Relaxed point defects in ZrGeRu2 (Fm-3m)

Each is one defect in a periodic cell, named by the atoms that it adds and removes. Nearby atoms may have rearranged, and its site needn't be the most stable one. Unless it was free, the lattice is the bulk crystal's, which may come from another functional.

One interstitial Zr atom (Ge13Ru26Zr14, charge +1, atomic moments summing to 0.9 μB), loosely relaxed in r2SCAN:
53
Lattice="9.3667 -3.1222 0 0 -9.3667 -3.1222 -3.1222 0 -9.3667" pbc="T T T"
Zr 6.169 -12.451 -12.463
Ru 4.702 -10.881 -10.923
Ru -1.612 -7.837 -10.915
Ru 1.611 -7.814 -10.906
Ru 4.712 -7.76 -10.932
Zr 0.024 -9.364 -9.369
Zr 6.233 -9.359 -9.38
Ge 0.005 -6.242 -9.414
Zr 3.118 -6.221 -9.381
Ge 6.231 -6.227 -9.404
Ge 3.106 -3.154 -9.435
Ge 3.139 -9.346 -9.339
Zr 0.001 -3.133 -9.304
Ru -1.622 -7.864 -7.868
Ru -1.554 -4.739 -7.888
Ru 1.508 -4.717 -7.857
Ru 4.703 -4.707 -7.85
Ru 4.661 -10.925 -7.807
Ru 1.554 -7.796 -7.843
Ru 4.689 -7.779 -7.839
Ru -1.537 -1.538 -7.822
Ru 1.549 -1.512 -7.826
Zr 3.11 -3.048 -6.477
Zr -0.15 -6.394 -6.379
Zr 6.364 -6.337 -6.365
Ge -0.025 -9.393 -6.262
Ge 6.209 -9.374 -6.25
Ge -0.003 -3.069 -6.262
Ge 6.268 -3.137 -6.28
Zr 3.122 -9.182 -6.247
Ge 3.134 -6.183 -6.241
Ru 1.122 -4.934 -4.958
Ru 5.11 -4.874 -4.867
Ru 7.749 -10.952 -4.693
Ru 1.472 -7.823 -4.693
Ru 4.731 -7.815 -4.705
Ru 7.744 -7.809 -4.685
Ru 7.942 -4.693 -4.679
Ru 1.644 -1.523 -4.652
Ru 4.787 -10.807 -4.55
Zr 3.054 -4.171 -4.134
Zr 0.045 -3.14 -3.153
Zr 6.235 -3.142 -3.158
Ge 3.108 -9.366 -3.102
Zr 6.3 -9.305 -3.087
Zr 3.123 -6.49 -3.053
Ge -0.033 -6.252 -3.12
Ge 6.326 -6.251 -3.125
Ge 3.127 -2.434 -2.611
Ru 1.586 -4.675 -1.558
Ru 4.666 -4.685 -1.607
Ru 7.799 -4.678 -1.581
Ru 1.434 -1.437 -1.451

One interstitial Zr atom (Ge13Ru26Zr14, charge -1, atomic moments summing to 1 μB), loosely relaxed in r2SCAN:
53
Lattice="9.3667 -3.1222 0 0 -9.3667 -3.1222 -3.1222 0 -9.3667" pbc="T T T"
Zr 6.074 -12.346 -12.344
Ru 4.652 -7.793 -10.966
Ru 4.64 -10.803 -10.922
Ru -1.565 -7.791 -10.924
Ru 1.581 -7.833 -10.927
Zr 0.017 -9.372 -9.388
Zr 6.257 -9.353 -9.429
Ge 3.121 -9.344 -9.363
Ge 0.031 -6.266 -9.42
Ge 6.155 -6.254 -9.438
Ge 3.05 -3.152 -9.436
Zr 3.09 -6.25 -9.348
Zr -0.02 -3.105 -9.316
Ru 4.715 -10.809 -7.897
Ru -1.542 -7.81 -7.86
Ru 4.673 -7.808 -7.869
Ru -1.482 -4.801 -7.941
Ru 4.676 -4.738 -7.852
Ru 1.55 -1.548 -7.86
Ru 1.539 -7.814 -7.81
Ru 1.539 -4.708 -7.801
Ru -1.536 -1.496 -7.8
Zr 6.454 -6.426 -6.538
Zr 3.107 -3.108 -6.432
Ge -0.007 -9.358 -6.272
Ge 6.196 -9.427 -6.297
Zr 3.095 -9.301 -6.277
Zr -0.018 -6.272 -6.257
Ge 3.12 -6.184 -6.171
Ge 6.178 -3.155 -6.166
Ge 0.044 -3.124 -6.241
Ru 5.226 -5.254 -4.968
Ru 4.692 -11.018 -4.782
Ru 4.661 -7.935 -4.761
Ru 7.769 -10.918 -4.707
Ru 1.504 -7.778 -4.664
Ru 7.76 -7.838 -4.717
Ru 1.441 -4.688 -4.733
Ru 7.925 -4.708 -4.75
Ru 1.641 -1.619 -4.748
Zr 3.834 -3.84 -3.96
Zr 6.208 -9.369 -3.182
Ge -0.01 -6.173 -3.168
Zr 6.379 -3.136 -3.155
Ge 3.114 -9.363 -3.148
Zr 3.109 -6.383 -3.128
Zr -0.086 -3.111 -3.149
Ge 6.238 -6.264 -3.007
Ge 2.503 -2.5 -2.541
Ru 1.597 -4.66 -1.638
Ru 4.643 -4.694 -1.5
Ru 7.746 -4.674 -1.535
Ru 1.221 -1.264 -1.252

One interstitial Zr atom (Ge13Ru26Zr14, charge -3, atomic moments summing to 1 μB), loosely relaxed in r2SCAN:
53
Lattice="9.3667 -3.1222 0 0 -9.3667 -3.1222 -3.1222 0 -9.3667" pbc="T T T"
Ru 4.729 -10.951 -10.971
Ru -1.603 -7.852 -10.956
Ru 1.576 -7.792 -10.917
Ru 4.725 -7.771 -10.788
Ge -0.029 -6.228 -9.455
Zr -0.006 -9.354 -9.402
Zr 6.203 -9.426 -9.358
Zr 3.077 -6.225 -9.408
Ge 6.291 -6.238 -9.371
Ge 3.096 -3.107 -9.429
Ge 3.096 -9.395 -9.322
Zr 0.004 -3.108 -9.312
Ru 4.555 -11.051 -7.886
Ru -1.656 -7.88 -7.89
Ru 1.552 -7.795 -7.871
Ru -1.607 -4.718 -7.854
Ru 1.524 -4.707 -7.935
Ru 4.704 -4.717 -7.892
Ru 4.686 -7.797 -7.817
Ru -1.548 -1.548 -7.825
Ru 1.566 -1.522 -7.737
Zr -0.188 -6.428 -6.436
Zr 3.123 -3.142 -6.433
Ge 0.024 -9.416 -6.265
Zr 3.154 -9.316 -6.253
Ge 3.235 -6.277 -6.329
Zr 6.284 -6.256 -6.303
Ge 6.207 -3.168 -6.293
Ge 6.188 -9.394 -6.24
Ge 0.114 -3.111 -6.188
Ru 1.362 -5.17 -5.167
Ru 7.835 -7.827 -4.816
Ru 4.752 -4.72 -4.775
Ru 7.864 -10.989 -4.706
Ru 1.568 -7.932 -4.729
Ru 4.728 -7.72 -4.724
Ru 7.804 -4.668 -4.74
Ru 1.502 -1.438 -4.692
Ru 5.081 -10.468 -4.233
Zr 2.427 -3.742 -3.757
Zr 3.116 -6.402 -3.153
Ge 0.122 -6.208 -3.167
Ge 6.178 -6.178 -3.192
Ge 3.109 -9.402 -3.133
Zr -0.19 -3.145 -3.137
Zr 6.265 -3.125 -3.139
Zr 6.493 -9.156 -2.984
Ge 3.845 -2.394 -2.414
Ru 4.551 -4.728 -1.708
Ru 1.5 -1.686 -1.674
Ru 7.761 -4.695 -1.583
Ru 1.488 -4.728 -1.448
Zr 0.013 -0.035 -0.058

One interstitial Ge atom (Ge14Ru26Zr13, charge +2), loosely relaxed in r2SCAN:
53
Lattice="9.3667 -3.1222 0 0 -9.3667 -3.1222 -3.1222 0 -9.3667" pbc="T T T"
Ru 4.726 -7.823 -11.062
Ru 4.693 -10.971 -10.973
Ru -1.597 -7.883 -11.024
Ru 1.687 -7.889 -11.014
Zr 0.038 -9.354 -9.389
Ge 3.065 -9.424 -9.383
Zr 5.928 -9.366 -9.379
Ge 1.098 -6.271 -9.356
Zr 3.533 -6.266 -9.381
Ge -1.003 -6.239 -9.403
Ge 6.394 -6.209 -9.378
Zr 0.055 -3.158 -9.371
Ge 3.19 -3.129 -9.385
Ru 4.679 -10.961 -7.775
Ru -1.589 -7.865 -7.764
Ru 4.767 -4.66 -7.789
Ru -1.499 -1.564 -7.814
Ru 1.591 -1.579 -7.826
Ru 1.687 -7.893 -7.734
Ru 4.731 -7.811 -7.7
Ru -1.594 -4.621 -7.749
Ru 1.69 -4.627 -7.739
Ge 0.066 -9.37 -6.269
Zr 0.056 -6.252 -6.274
Ge 0.047 -3.106 -6.264
Ge 6.269 -3.137 -6.254
Zr 3.184 -9.403 -6.193
Ge 6.277 -9.377 -6.225
Ge 3.19 -6.243 -6.201
Zr 6.281 -6.218 -6.209
Zr 3.174 -3.115 -6.223
Ru 4.729 -10.974 -4.677
Ru 7.863 -10.945 -4.733
Ru 1.611 -7.806 -4.685
Ru 4.721 -7.815 -4.667
Ru 7.86 -7.817 -4.727
Ru 1.604 -4.705 -4.709
Ru 4.718 -4.688 -4.662
Ru 7.853 -4.659 -4.718
Ru 1.595 -1.548 -4.693
Zr 6.3 -9.415 -3.186
Ge 0.026 -6.266 -3.194
Ge 6.304 -6.253 -3.169
Zr 0.032 -3.108 -3.202
Ge 3.168 -9.405 -3.13
Zr 3.159 -6.257 -3.121
Ge 3.148 -3.141 -3.127
Zr 6.291 -3.133 -3.136
Ru 1.528 -4.617 -1.66
Ru 7.903 -4.672 -1.62
Ru 4.803 -4.646 -1.631
Ru 1.618 -1.596 -1.579
Zr 0.039 -0.029 -0.05

One interstitial Ge atom (Ge14Ru26Zr13, charge +4), loosely relaxed in r2SCAN:
53
Lattice="9.3667 -3.1222 0 0 -9.3667 -3.1222 -3.1222 0 -9.3667" pbc="T T T"
Ru 4.722 -7.821 -11.077
Ru 4.696 -10.964 -10.985
Ru -1.635 -7.889 -11.023
Ru 1.683 -7.851 -10.971
Ge -1.016 -6.271 -9.469
Zr 0.033 -9.354 -9.391
Ge 3.046 -9.434 -9.39
Zr 5.892 -9.355 -9.373
Zr 3.566 -6.279 -9.388
Ge 6.415 -6.199 -9.369
Zr 0.059 -3.157 -9.37
Ge 3.193 -3.119 -9.386
Ge 1.113 -6.239 -9.291
Ru 4.69 -10.953 -7.764
Ru -1.603 -7.834 -7.792
Ru -1.59 -4.662 -7.793
Ru 4.764 -4.667 -7.777
Ru -1.5 -1.565 -7.821
Ru 1.591 -1.579 -7.818
Ru 1.712 -7.878 -7.748
Ru 4.734 -7.812 -7.686
Ru 1.728 -4.622 -7.74
Ge 0.061 -9.365 -6.272
Zr 0.063 -6.252 -6.277
Ge 0.053 -3.107 -6.263
Ge 6.267 -3.146 -6.253
Zr 3.183 -9.413 -6.18
Ge 6.286 -9.378 -6.217
Ge 3.198 -6.237 -6.184
Zr 6.292 -6.225 -6.213
Zr 3.192 -3.101 -6.208
Ru 4.728 -10.981 -4.667
Ru 7.859 -10.937 -4.743
Ru 1.602 -7.808 -4.686
Ru 4.718 -7.812 -4.657
Ru 7.863 -7.821 -4.736
Ru 1.612 -4.701 -4.709
Ru 4.723 -4.695 -4.651
Ru 7.854 -4.652 -4.728
Ru 1.6 -1.536 -4.693
Zr 6.29 -9.409 -3.182
Ge 0.019 -6.272 -3.21
Ge 6.294 -6.253 -3.178
Zr 0.032 -3.099 -3.214
Ge 3.161 -9.405 -3.131
Zr 3.151 -6.257 -3.118
Ge 3.153 -3.145 -3.124
Zr 6.29 -3.133 -3.137
Ru 4.817 -4.675 -1.603
Ru 7.892 -4.678 -1.63
Ru 1.502 -4.633 -1.647
Ru 1.612 -1.609 -1.58
Zr 0.025 -0.039 -0.063

One interstitial Ge atom (Ge14Ru26Zr13, charge -2), loosely relaxed in r2SCAN:
53
Lattice="9.3667 -3.1222 0 0 -9.3667 -3.1222 -3.1222 0 -9.3667" pbc="T T T"
Ru 1.729 -7.981 -11.267
Ru 4.651 -10.976 -10.969
Ru 4.724 -7.807 -11.028
Ru -1.657 -7.79 -10.924
Ge 1.061 -6.584 -9.513
Zr 5.927 -9.368 -9.37
Zr 0.043 -9.299 -9.406
Ge 2.993 -9.307 -9.387
Ge 6.361 -6.264 -9.368
Zr 3.465 -6.245 -9.381
Ge 3.111 -3.163 -9.377
Zr -3.117 -0.019 -9.365
Ge -0.976 -6.009 -9.252
Zr -0.028 -3.169 -9.34
Ru 4.615 -10.952 -7.774
Ru -1.614 -7.867 -7.773
Ru 1.626 -4.705 -7.804
Ru 4.706 -4.641 -7.764
Ru 1.542 -1.607 -7.847
Ru -1.548 -1.514 -7.79
Ru 4.671 -7.811 -7.727
Ru 1.564 -7.829 -7.561
Ru -1.681 -4.542 -7.566
Ge -0.002 -3.085 -6.25
Zr 3.102 -3.11 -6.255
Ge 0.017 -9.359 -6.245
Zr 3.117 -9.393 -6.188
Ge 6.227 -9.37 -6.235
Ge 3.107 -6.259 -6.201
Zr -0.028 -6.226 -6.223
Zr 6.199 -6.162 -6.17
Ge 6.242 -3.093 -6.231
Ru 4.684 -7.833 -4.754
Ru 4.673 -10.974 -4.682
Ru 7.844 -10.974 -4.73
Ru 7.809 -7.77 -4.657
Ru 1.546 -4.686 -4.747
Ru 4.644 -4.653 -4.652
Ru 7.807 -4.638 -4.694
Ru 1.558 -1.525 -4.714
Ru 1.566 -7.8 -4.591
Zr 6.31 -9.467 -3.234
Ge 0.014 -6.234 -3.16
Ge 6.26 -6.244 -3.156
Zr 0.009 -3.091 -3.193
Ge 3.119 -9.383 -3.127
Zr 3.151 -6.266 -3.123
Ge 3.107 -3.138 -3.13
Zr 6.232 -3.127 -3.123
Ru 1.544 -4.638 -1.738
Ru 7.872 -4.657 -1.62
Ru 4.716 -4.626 -1.578
Ru 1.572 -1.592 -1.55

One interstitial Ge atom (Ge14Ru26Zr13, charge -4, atomic moments summing to 2 μB), loosely relaxed in r2SCAN:
53
Lattice="9.3667 -3.1222 0 0 -9.3667 -3.1222 -3.1222 0 -9.3667" pbc="T T T"
Zr 6.1 -12.424 -12.379
Ru 1.646 -10.769 -11.117
Ru 4.712 -10.749 -10.978
Ru -1.589 -7.75 -10.98
Ru 1.549 -7.764 -11.034
Ru 4.762 -7.752 -10.997
Ru -1.565 -4.701 -10.751
Zr -0.039 -9.328 -9.492
Ge 3.161 -9.32 -9.461
Ge 3.128 -3.145 -9.543
Zr 6.262 -9.363 -9.365
Ge 0.012 -6.263 -9.408
Zr 3.119 -6.322 -9.446
Ge 6.175 -6.33 -9.306
Zr 0.002 -3.114 -8.989
Ru 4.737 -10.934 -7.938
Ru -1.562 -7.857 -7.858
Ru 1.546 -7.886 -7.886
Ru 4.654 -4.879 -7.861
Ru 1.6 -4.838 -7.91
Ru 4.643 -7.911 -7.796
Ru -1.611 -4.748 -7.712
Ru -1.663 -1.567 -7.657
Zr 3.167 -3.133 -6.671
Ge 6.233 -9.392 -6.27
Zr -0.006 -6.361 -6.325
Ge 3.101 -6.404 -6.316
Ge 6.237 -3.147 -6.259
Zr 3 -9.598 -6.233
Ge 0.067 -9.501 -6.242
Zr 6.23 -6.317 -6.218
Ge -0.033 -3.14 -6.16
Ru 1.562 -1.465 -5.089
Ru 1.536 -4.839 -4.966
Ru 4.966 -10.901 -4.764
Ru 4.737 -4.721 -4.767
Ru 7.883 -10.933 -4.723
Ru 1.552 -7.885 -4.685
Ru 4.594 -7.833 -4.725
Ru 7.894 -7.778 -4.691
Ru 7.856 -4.713 -4.684
Ge 3.008 -3.165 -4.154
Ge 3.091 -9.414 -3.204
Zr 6.308 -9.273 -3.214
Ge 0.071 -6.162 -3.192
Zr 3.073 -6.2 -3.174
Ge 6.285 -6.218 -3.154
Zr 6.295 -3.157 -3.187
Zr 0.233 -3.053 -3.151
Ge 3.016 -2.817 -2.029
Ru 4.667 -4.693 -1.57
Ru 7.747 -4.711 -1.601
Ru 1.246 -1.508 -1.173

One interstitial Ge atom (Ge14Ru26Zr13, charge +3, atomic moments summing to 0.9 μB), loosely relaxed in r2SCAN:
53
Lattice="9.3667 -3.1222 0 0 -9.3667 -3.1222 -3.1222 0 -9.3667" pbc="T T T"
Ru 4.726 -7.821 -11.067
Ru 4.695 -10.968 -10.977
Ru -1.614 -7.878 -11.015
Ru 1.691 -7.874 -10.997
Zr 0.036 -9.355 -9.392
Ge 3.054 -9.43 -9.386
Zr 5.911 -9.361 -9.378
Zr 3.547 -6.271 -9.383
Ge -1.017 -6.247 -9.418
Ge 6.405 -6.203 -9.376
Zr 0.056 -3.156 -9.37
Ge 3.192 -3.125 -9.386
Ge 1.11 -6.263 -9.342
Ru 4.682 -10.958 -7.772
Ru -1.598 -7.85 -7.777
Ru 4.765 -4.664 -7.784
Ru -1.597 -4.637 -7.766
Ru -1.5 -1.564 -7.815
Ru 1.592 -1.58 -7.825
Ru 1.697 -7.882 -7.744
Ru 4.732 -7.811 -7.695
Ru 1.707 -4.632 -7.746
Ge 0.063 -9.367 -6.271
Zr 0.059 -6.251 -6.276
Ge 0.049 -3.108 -6.265
Ge 6.267 -3.141 -6.254
Zr 3.181 -9.406 -6.188
Ge 6.278 -9.377 -6.22
Ge 3.191 -6.243 -6.193
Zr 6.284 -6.22 -6.209
Zr 3.179 -3.112 -6.219
Ru 4.729 -10.977 -4.673
Ru 7.863 -10.941 -4.737
Ru 1.607 -7.806 -4.685
Ru 4.719 -7.814 -4.662
Ru 7.863 -7.818 -4.731
Ru 1.608 -4.704 -4.71
Ru 4.719 -4.69 -4.657
Ru 7.853 -4.656 -4.722
Ru 1.598 -1.543 -4.694
Zr 6.298 -9.412 -3.186
Ge 0.025 -6.268 -3.2
Ge 6.303 -6.254 -3.175
Zr 0.034 -3.104 -3.206
Ge 3.165 -9.404 -3.129
Zr 3.156 -6.259 -3.118
Ge 3.15 -3.143 -3.126
Zr 6.291 -3.133 -3.136
Ru 4.812 -4.66 -1.618
Ru 7.899 -4.675 -1.623
Ru 1.518 -4.628 -1.65
Ru 1.616 -1.601 -1.579
Zr 0.036 -0.031 -0.054

One interstitial Ge atom (Ge14Ru26Zr13, charge +1, atomic moments summing to 1.1 μB), loosely relaxed in r2SCAN:
53
Lattice="9.3667 -3.1222 0 0 -9.3667 -3.1222 -3.1222 0 -9.3667" pbc="T T T"
Ru 4.728 -7.821 -11.08
Ru 4.691 -10.97 -10.975
Ru -1.604 -7.886 -11.022
Ru 1.689 -7.889 -11.022
Zr 0.036 -9.354 -9.397
Ge 3.063 -9.42 -9.387
Zr 5.92 -9.355 -9.378
Ge 1.1 -6.273 -9.355
Zr 3.539 -6.278 -9.382
Ge -1.006 -6.237 -9.403
Ge 6.396 -6.214 -9.375
Zr 0.057 -3.157 -9.364
Ge 3.19 -3.131 -9.385
Ru 4.674 -10.961 -7.773
Ru -1.591 -7.876 -7.77
Ru 4.769 -4.661 -7.787
Ru -1.499 -1.567 -7.814
Ru 1.592 -1.575 -7.826
Ru 1.68 -7.911 -7.737
Ru 4.729 -7.812 -7.683
Ru -1.596 -4.62 -7.741
Ru 1.698 -4.622 -7.739
Ge 0.064 -9.372 -6.272
Zr 0.059 -6.258 -6.283
Ge 0.048 -3.108 -6.267
Ge 6.27 -3.135 -6.255
Zr 3.181 -9.405 -6.192
Ge 6.28 -9.38 -6.226
Ge 3.181 -6.246 -6.202
Zr 6.28 -6.218 -6.206
Zr 3.176 -3.113 -6.225
Ru 4.733 -10.971 -4.678
Ru 7.868 -10.942 -4.731
Ru 1.614 -7.808 -4.681
Ru 4.719 -7.816 -4.66
Ru 7.863 -7.815 -4.734
Ru 1.601 -4.702 -4.714
Ru 4.713 -4.69 -4.663
Ru 7.85 -4.662 -4.716
Ru 1.597 -1.555 -4.7
Zr 6.301 -9.414 -3.19
Ge 0.034 -6.264 -3.194
Ge 6.302 -6.251 -3.168
Zr 0.034 -3.105 -3.202
Ge 3.167 -9.403 -3.127
Zr 3.156 -6.252 -3.113
Ge 3.149 -3.139 -3.125
Zr 6.291 -3.134 -3.136
Ru 1.535 -4.601 -1.658
Ru 7.907 -4.672 -1.622
Ru 4.805 -4.635 -1.624
Ru 1.617 -1.59 -1.573
Zr 0.039 -0.031 -0.048

One interstitial Ge atom (Ge14Ru26Zr13, charge -1, atomic moments summing to 1.1 μB), loosely relaxed in r2SCAN:
53
Lattice="9.3667 -3.1222 0 0 -9.3667 -3.1222 -3.1222 0 -9.3667" pbc="T T T"
Ru 1.701 -7.927 -11.266
Ru 4.718 -7.819 -11.053
Ru 4.635 -10.973 -10.961
Ru -1.669 -7.831 -10.95
Zr 5.927 -9.377 -9.38
Zr 0.043 -9.275 -9.393
Ge 2.98 -9.292 -9.386
Ge 1.123 -6.581 -9.44
Zr 3.494 -6.248 -9.387
Ge 6.352 -6.212 -9.368
Ge 3.112 -3.152 -9.368
Zr 6.237 -3.141 -9.371
Ge -0.951 -6.143 -9.32
Zr 0.011 -3.148 -9.349
Ru 4.62 -10.956 -7.78
Ru 1.615 -4.693 -7.773
Ru 4.705 -4.644 -7.764
Ru 1.541 -1.58 -7.83
Ru -1.54 -1.529 -7.796
Ru -1.641 -7.854 -7.745
Ru 4.688 -7.817 -7.739
Ru -1.646 -4.584 -7.705
Ru 1.576 -7.839 -7.512
Ge 0.001 -3.074 -6.26
Ge 0.017 -9.359 -6.235
Zr 3.129 -9.396 -6.182
Ge 6.22 -9.368 -6.24
Ge 3.114 -6.257 -6.189
Zr -0.02 -6.229 -6.215
Zr 6.223 -6.184 -6.206
Zr 3.095 -3.109 -6.242
Ge 6.232 -3.106 -6.234
Ru 4.687 -7.812 -4.762
Ru 4.681 -10.977 -4.676
Ru 7.823 -10.966 -4.726
Ru 7.81 -7.768 -4.708
Ru 1.539 -4.681 -4.701
Ru 4.653 -4.667 -4.668
Ru 7.807 -4.632 -4.701
Ru 1.56 -1.53 -4.701
Ru 1.558 -7.798 -4.581
Zr 6.292 -9.443 -3.228
Ge -0.003 -6.248 -3.154
Ge 6.255 -6.243 -3.18
Zr 0.001 -3.085 -3.191
Ge 3.12 -9.372 -3.124
Zr 3.129 -6.254 -3.116
Ge 3.104 -3.134 -3.121
Zr 6.219 -3.135 -3.123
Ru 4.727 -4.654 -1.58
Ru 7.862 -4.654 -1.627
Ru 1.511 -4.61 -1.645
Ru 1.575 -1.584 -1.55

One interstitial Ge atom (Ge14Ru26Zr13, charge -3, atomic moments summing to 1 μB), loosely relaxed in r2SCAN:
53
Lattice="9.3667 -3.1222 0 0 -9.3667 -3.1222 -3.1222 0 -9.3667" pbc="T T T"
Zr 6.134 -12.435 -12.401
Ru 1.767 -10.591 -11.168
Ru 4.715 -10.815 -10.967
Ru -1.562 -7.767 -10.979
Ru 4.772 -7.754 -10.981
Ru 1.552 -7.709 -11.016
Zr -0.034 -9.374 -9.506
Ge 3.137 -3.124 -9.514
Zr 6.275 -9.365 -9.4
Ge 3.152 -9.331 -9.445
Ge 0.011 -6.294 -9.408
Zr 3.11 -6.319 -9.42
Ge 6.196 -6.292 -9.305
Zr 0.22 -3.053 -8.925
Ru 4.732 -10.909 -7.96
Ru 1.545 -7.985 -7.866
Ru -1.573 -7.872 -7.87
Ru 4.618 -4.797 -7.858
Ru 4.657 -7.898 -7.823
Ru 1.516 -4.998 -7.801
Ru -1.572 -4.745 -7.794
Ru -1.671 -1.6 -7.677
Zr 2.961 -3.14 -6.708
Ge 6.245 -9.392 -6.315
Zr -0.029 -6.395 -6.296
Ge 3.091 -6.411 -6.309
Zr 6.224 -6.32 -6.259
Ge 6.21 -3.151 -6.284
Zr 3.021 -9.581 -6.238
Ge 0.053 -9.491 -6.249
Ge -0.093 -3.158 -6.189
Ru 1.514 -1.571 -5.052
Ru 1.5 -4.799 -4.835
Ru 4.721 -4.745 -4.8
Ru 7.852 -10.959 -4.725
Ru 4.936 -10.837 -4.735
Ru 1.562 -7.859 -4.678
Ru 4.622 -7.836 -4.75
Ru 7.909 -7.773 -4.729
Ru 7.808 -4.702 -4.692
Ge 3.087 -3.155 -4.133
Ge 3.1 -9.387 -3.177
Zr 6.373 -9.226 -3.23
Ge 0.051 -6.207 -3.164
Zr 3.112 -6.22 -3.172
Ge 6.267 -6.201 -3.152
Zr 6.258 -3.148 -3.19
Zr 0.151 -3.034 -3.133
Ge 3.027 -2.839 -1.992
Ru 7.746 -4.705 -1.592
Ru 1.575 -4.708 -1.466
Ru 4.684 -4.68 -1.548
Ru 1.279 -1.488 -1.212

One interstitial Ge atom (Ge14Ru26Zr13, charge -5, atomic moments summing to 3 μB), loosely relaxed in r2SCAN:
53
Lattice="9.3667 -3.1222 0 0 -9.3667 -3.1222 -3.1222 0 -9.3667" pbc="T T T"
Ru 1.885 -10.563 -11.212
Ru 4.773 -10.72 -10.969
Ru -1.559 -7.753 -10.987
Ru 1.555 -7.71 -11.031
Ru 4.804 -7.698 -10.987
Zr -0.067 -9.442 -9.587
Ge 3.189 -9.315 -9.46
Ge 3.137 -3.132 -9.507
Zr 6.291 -9.344 -9.378
Ge 0.016 -6.305 -9.399
Zr 3.092 -6.331 -9.419
Ge 6.176 -6.296 -9.282
Zr 6.097 -3.08 -9.237
Zr 0.212 -2.941 -8.887
Ru 4.743 -10.929 -7.96
Ru 1.528 -7.98 -7.907
Ru -1.569 -7.894 -7.883
Ru 4.558 -4.878 -7.856
Ru 4.63 -7.941 -7.799
Ru 1.483 -4.964 -7.804
Ru -1.575 -4.736 -7.764
Ru -1.804 -1.668 -7.639
Zr 3.027 -3.138 -6.729
Ge 0.042 -9.492 -6.263
Ge 6.244 -9.409 -6.326
Zr -0.028 -6.409 -6.308
Ge 3.061 -6.441 -6.32
Ge 6.17 -3.155 -6.29
Zr 2.988 -9.615 -6.24
Zr 6.179 -6.36 -6.218
Ge -0.058 -3.163 -6.201
Ru 1.52 -1.502 -5.114
Ru 1.541 -4.863 -4.854
Ru 4.7 -4.739 -4.776
Ru 7.851 -10.958 -4.728
Ru 4.94 -10.823 -4.732
Ru 1.537 -7.896 -4.679
Ru 4.577 -7.854 -4.733
Ru 7.959 -7.749 -4.726
Ru 7.803 -4.714 -4.68
Ge 3.024 -3.124 -4.164
Zr 6.416 -9.178 -3.26
Ge 3.115 -9.384 -3.154
Ge 0.072 -6.188 -3.161
Zr 3.1 -6.222 -3.163
Zr 6.257 -3.152 -3.185
Zr 0.218 -3.013 -3.156
Ge 6.273 -6.181 -3.131
Ge 3.052 -2.867 -2
Ru 7.764 -4.696 -1.586
Ru 4.684 -4.676 -1.536
Ru 1.583 -4.693 -1.422
Ru 1.31 -1.503 -1.176

Ru in place of one Ge atom (Ge12Ru27Zr13, charge -2, atomic moments summing to 4.1 μB), loosely relaxed in r2SCAN:
52
Lattice="9.3667 -3.1222 0 0 -9.3667 -3.1222 -3.1222 0 -9.3667" pbc="T T T"
Ru -1.613 -7.834 -10.984
Ru 1.578 -7.823 -10.979
Ru 4.678 -10.925 -10.918
Ru 4.667 -7.808 -10.93
Ge 3.119 -9.36 -9.37
Zr 6.269 -9.363 -9.364
Zr -0.009 -9.3 -9.369
Ge 6.225 -6.253 -9.364
Ru -0.012 -6.245 -9.367
Zr 3.074 -6.249 -9.37
Zr -0.015 -3.19 -9.365
Ge 3.103 -3.127 -9.362
Ru 4.672 -10.926 -7.809
Ru 1.584 -7.833 -7.763
Ru 4.676 -7.804 -7.804
Ru -1.601 -4.667 -7.755
Ru 4.664 -4.688 -7.817
Ru -1.562 -1.559 -7.801
Ru 1.538 -1.564 -7.811
Ru -1.6 -7.82 -7.75
Ru 1.589 -4.656 -7.749
Ge -0.011 -3.104 -6.25
Ge 6.24 -3.119 -6.251
Ge -0.007 -9.368 -6.246
Zr 3.119 -9.376 -6.234
Ge 6.227 -9.362 -6.243
Zr -0.006 -6.243 -6.239
Ge 3.114 -6.245 -6.247
Zr 6.226 -6.236 -6.241
Zr 3.117 -3.109 -6.236
Ru 4.672 -10.935 -4.669
Ru 7.791 -10.937 -4.679
Ru 1.553 -7.816 -4.679
Ru 4.672 -7.809 -4.698
Ru 7.793 -7.804 -4.67
Ru 1.545 -4.675 -4.689
Ru 4.674 -4.676 -4.689
Ru 7.793 -4.677 -4.699
Ru 1.548 -1.553 -4.683
Ge 3.109 -9.387 -3.117
Zr 6.239 -9.377 -3.127
Ge -0.015 -6.245 -3.121
Zr 3.105 -6.247 -3.129
Ge 6.238 -6.249 -3.123
Zr -0.021 -3.114 -3.134
Ge 3.105 -3.123 -3.121
Zr 6.232 -3.123 -3.122
Ru 1.514 -4.657 -1.605
Ru 4.697 -4.671 -1.617
Ru 7.793 -4.687 -1.559
Ru 1.55 -1.571 -1.562
Zr 9.348 -3.136 -0.009
